Relaxed surfaces of BaY2F8 (C2/m)

Miller indices refer to the conventional cell with roughly a = 7.0 Å, b = 10.5 Å, c = 4.2 Å, beta = 99.7°. A slab's termination, or an adsorbate's site, needn't be the most stable one. Unless it was free, the lattice is the bulk crystal's, which may come from another functional.

A (100) slab (3 Ba, 24 F and 6 Y atoms), relaxed in r2SCAN+rVV10:
33
Lattice="4.2458 0 0 0 10.4491 0 0 0 25.2077" pbc="T T F"
F 2.139 1.589 7.948
F 2.139 8.86 7.948
F 1.508 5.225 8.163
Ba 4.234 0 9.006
F 0.013 2.77 9.153
Y 2.139 3.365 9.222
Y 2.139 7.084 9.222
F 0.013 7.679 9.153
F 3.307 5.225 9.94
F 2.201 1.452 10.494
F 2.201 8.997 10.494
F 1.485 3.776 11.315
F 1.485 6.673 11.315
F 0.452 0 11.805
Y 1.512 1.815 12.604
F 3.635 2.535 12.604
Ba 3.635 5.225 12.604
F 3.635 7.914 12.604
Y 1.512 8.634 12.604
F 2.572 0 13.403
F 1.539 3.776 13.892
F 1.539 6.673 13.892
F 0.824 1.452 14.714
F 0.824 8.997 14.714
F 3.963 5.225 15.267
Y 0.886 3.365 15.986
Y 0.886 7.084 15.986
F 3.012 2.77 16.055
F 3.012 7.679 16.055
Ba 3.037 0 16.202
F 1.516 5.225 17.045
F 0.885 1.589 17.259
F 0.885 8.86 17.259

A (001) slab (6 Ba, 48 F and 12 Y atoms), relaxed in r2SCAN+rVV10:
66
Lattice="6.2746 0 0 -1.4229 11.5733 0 0 0 28.3393" pbc="T T F"
F 0.234 4.439 7.932
F 4.511 7.264 7.926
Ba 2.375 5.835 8.176
F 3.741 3.537 8.705
F 0.266 9.248 8.732
F 3.788 0.489 9.282
F 0.367 2.192 9.71
F 2.67 7.993 9.705
F 0.302 6.368 9.8
Y 5.661 4.207 9.884
Y 5.021 8.033 9.873
Y 2.544 2.146 10.057
Y 1.783 10.046 10.084
F 4.089 5.827 10.221
F 4.047 10.062 10.195
F 1.73 4.267 10.281
F 1.687 0.057 10.517
F 4.435 2.639 11.07
F 0.548 8.577 11.21
F -0.249 4.83 12.025
F 4.231 7.928 12.012
Ba 5.901 0.612 12.065
F 1.836 2.16 12.131
Ba 1.977 6.416 12.111
F 2.23 10.751 12.128
F 3.431 4.235 12.968
F -0.411 10.107 13.024
F -0.115 6.942 13.85
F -0.105 2.767 13.938
F 2.314 8.58 13.88
F 3.756 1.185 13.961
Y 5.257 4.827 14.112
Y 4.617 8.582 14.109
Y 2.204 2.823 14.228
Y 1.421 10.641 14.23
F 1.292 4.883 14.401
F 3.705 6.465 14.378
F 1.302 0.709 14.489
F 3.724 10.644 14.46
F 0.174 9.117 15.315
F 4.03 3.415 15.371
Ba 5.484 1.234 16.228
F -0.65 5.491 16.208
F 3.808 8.472 16.211
F 1.435 2.82 16.315
Ba 1.56 7.039 16.274
F 1.807 11.295 16.328
F -0.785 10.646 17.129
F 3.026 5.011 17.269
F -0.501 7.593 17.823
F 3.372 1.823 18.118
F 5.731 3.383 18.059
F 1.991 9.162 18.144
Y 4.916 5.504 18.283
Y 4.255 9.178 18.255
F 0.885 1.282 18.539
Y 1.8 3.444 18.455
Y 1.017 11.191 18.466
F 0.819 5.458 18.629
F 3.369 11.23 18.634
F 3.673 7.161 19.057
F 3.72 4.114 19.635
F -0.503 9.976 19.607
Ba 5.086 1.815 20.163
F 2.95 0.386 20.413
F 0.952 3.211 20.408

A (130) slab (4 Ba, 32 F and 8 Y atoms), relaxed in r2SCAN+rVV10:
44
Lattice="4.2458 0 0 1.8317 11.5157 0 0 0 27.5648" pbc="T T F"
F 3.177 5.644 7.969
F 3.816 2.353 8.09
F 3.641 9.793 8.315
F 5.429 7.623 8.384
Y 3.306 7.651 9.03
Ba 5.903 11.411 9.147
Y 2.848 3.879 9.238
F 0.712 4.285 9.75
F 1.978 1.79 9.849
F 2.741 5.92 10.432
F 2.242 9.125 10.416
F 4.381 7.827 10.996
F 3.967 11.011 10.991
F 4.203 1.134 11.535
F 2.878 3.569 11.488
Y 2.088 1.521 12.136
Ba 4.893 5.452 12.211
Y 3.334 9.297 12.335
F 2.703 7.219 12.941
F 5.455 9.604 12.959
F 1.076 3.044 13.423
F 3.297 11.322 13.463
F 3.17 1.697 14.142
F 2.78 4.934 14.102
F 4.869 6.653 14.606
F 3.374 9.037 14.623
Y 2.743 6.959 15.23
Y 2.158 3.219 15.429
Ba 5.43 10.804 15.353
F 4.288 3.607 16.03
F 1.367 1.171 16.077
F 2.11 5.245 16.574
F 1.696 8.43 16.569
F 3.836 7.131 17.149
F 3.336 10.337 17.133
F 2.268 2.951 17.716
F 3.534 0.455 17.815
Y 1.398 0.862 18.327
Ba 4.42 4.845 18.418
Y 2.772 8.605 18.535
F 4.895 8.634 19.181
F 2.437 6.464 19.25
F 0.429 2.388 19.474
F 2.9 10.613 19.596

A (021) slab (4 Ba, 32 F and 8 Y atoms), relaxed in r2SCAN+rVV10:
44
Lattice="6.9497 0 0 2.7288 6.6907 0 0 0 28.9605" pbc="T T F"
F 6.797 2.075 7.976
F 1.946 3.807 8.649
F 7.283 5.854 8.768
F 4.488 4.312 9.002
Y 6.678 3.844 9.164
Ba 9.599 6.686 9.5
Y 3.168 2.787 10.128
F 2.636 0.624 10.202
F 5.314 2.192 10.183
F 7.873 2.622 10.655
F 6.162 4.681 11.19
F 2.78 4.61 11.261
F 8.043 6.67 11.902
F 3.634 2.034 12.187
F 0.883 0.317 12.267
Y 5.816 6.55 12.331
Ba 6.211 2.596 12.882
Y 2.354 5.364 13.335
F 4.569 4.891 13.375
F 1.802 3.205 13.561
F 7.08 5.253 13.786
F 2.669 0.638 14.404
F 6.263 0.504 14.557
F 4.581 2.58 15.175
F 2.909 4.629 15.399
Y 2.358 2.469 15.626
F 7.093 2.943 15.586
Ba 5.45 5.237 16.078
Y 5.845 1.283 16.63
F 1.1 0.825 16.693
F 8.027 5.8 16.774
F 3.618 1.164 17.058
F 1.932 3.224 17.699
F 5.499 3.152 17.771
F 3.788 5.211 18.306
F 6.296 0.519 18.758
Y 8.493 5.047 18.832
F 6.347 5.641 18.777
Ba 2.062 1.147 19.461
Y 4.983 3.989 19.797
F 7.173 3.521 19.958
F 4.378 1.98 20.193
F 2.766 4.026 20.311
F 4.864 5.758 20.985

A (110) slab (4 Ba, 32 F and 8 Y atoms), relaxed in r2SCAN+rVV10:
44
Lattice="6.2746 0 0 -0.8263 8.4513 0 0 0 27.2476" pbc="T T F"
F 3.11 6.943 7.904
F 3.931 1.838 8.101
Ba 5.846 0.176 8.204
F 1.964 4.461 9.203
F 2.139 0.237 9.277
F 0.384 2.127 9.707
F -0.151 6.538 9.674
Y 2.668 2.434 9.761
Y 2.104 6.579 9.768
F 4.454 3.611 10.202
F 3.906 7.845 10.277
F 3.831 1.448 11.387
F 3.383 5.652 11.39
Y 5.694 2.718 11.737
F 1.706 2.989 11.753
Y 5.246 6.891 11.784
F 1.259 7.195 11.761
F 0.166 0.629 12.093
F -0.194 4.879 12.125
F 4.14 3.207 13.345
F 3.715 7.412 13.349
Ba 2.412 0.864 13.597
Ba 2.026 5.063 13.651
F 0.299 2.72 13.903
F -0.103 6.967 13.899
F 4.632 1.048 15.123
F 4.272 5.298 15.155
F 2.732 2.938 15.495
Y 5.02 3.209 15.51
F 2.353 7.183 15.487
Y 4.641 7.487 15.464
F 1.056 0.275 15.857
F 0.608 4.479 15.86
F -0.015 2.316 17.046
F -0.294 6.533 16.971
Y 1.771 3.493 17.487
F 4.055 3.8 17.541
Y 1.509 7.799 17.479
F 3.763 7.84 17.574
F 2.475 1.466 18.045
F 2.299 5.69 17.97
Ba 4.867 5.751 19.043
F 0.507 4.089 19.147
F 0.502 7.436 19.344

A (100) slab (5 Ba, 40 F and 10 Y atoms), relaxed in r2SCAN+rVV10 with the first 17 atoms held:
55
Lattice="4.2458 0 0 0 10.4491 0 0 0 32.0493" pbc="T T F"
F 2.574 0 13.35
F 1.556 3.771 13.887
F 1.556 6.678 13.887
F 0.859 1.454 14.742
F 0.859 8.996 14.742
F 4.086 5.225 15.278
Ba 3.025 0 16.025
F 3.025 2.697 16.025
Y 0.902 3.384 16.025
Y 0.902 7.065 16.025
F 3.025 7.753 16.025
F 1.963 5.225 16.771
F 0.945 1.454 17.308
F 0.945 8.996 17.308
F 0.248 3.771 18.162
F 0.248 6.678 18.162
F 3.476 0 18.699
F 2.145 1.59 7.95
F 2.145 8.859 7.95
F 1.519 5.225 8.159
Ba 4.238 0 9.005
F 0.019 2.771 9.15
F 0.019 7.678 9.15
Y 2.146 3.366 9.222
Y 2.146 7.083 9.222
F 3.309 5.225 9.951
F 2.208 1.458 10.497
F 2.208 8.991 10.497
F 1.482 3.777 11.312
F 1.482 6.672 11.312
F 0.454 0 11.804
Y 1.507 1.828 12.598
F 3.635 2.533 12.616
Ba 3.636 5.225 12.625
F 3.635 7.916 12.616
Y 1.507 8.621 12.598
F 2.414 2.533 19.433
Ba 2.414 5.225 19.424
F 2.414 7.916 19.433
Y 0.296 1.828 19.451
Y 0.296 8.621 19.451
F 1.35 0 20.245
F 0.322 3.777 20.737
F 0.322 6.672 20.737
F 3.841 1.458 21.552
F 3.841 8.991 21.552
F 2.741 5.225 22.098
Y 3.903 3.366 22.827
Y 3.903 7.083 22.827
F 1.785 2.771 22.899
F 1.785 7.678 22.899
Ba 1.811 0 23.044
F 0.285 5.225 23.89
F 3.904 1.59 24.099
F 3.904 8.859 24.099
